Relaxed crystal structures

Y2OBr2 (C2/m), relaxed in r2SCAN+rVV10:
{"group": "C2/m", "cell": {"a": 19.716, "b": 3.839, "c": 6.747, "beta": 96.06}, "sites": [["Y", "4i", 0.1763, 0, 0.3787], ["Y", "4i", 0.3201, 0, 0.0953], ["O", "4i", 0.2062, 0, 0.0706], ["Br", "4i", 0.0849, 0, 0.6884], ["Br", "4i", 0.4216, 0, 0.8058]]}

Y2OBr2 (P-3m1), relaxed in r2SCAN+rVV10:
{"group": "P-3m1", "cell": {"a": 3.651, "c": 9.537}, "sites": [["O", "1a", 0, 0, 0], ["Y", "2d", "1/3", "2/3", 0.128], ["Br", "2d", "1/3", "2/3", 0.6697]]}

La2OBr2 (P-3m1), relaxed in r2SCAN+rVV10:
{"group": "P-3m1", "cell": {"a": 3.88, "c": 9.859}, "sites": [["O", "1a", 0, 0, 0], ["La", "2d", "1/3", "2/3", 0.134], ["Br", "2d", "1/3", "2/3", 0.6605]]}
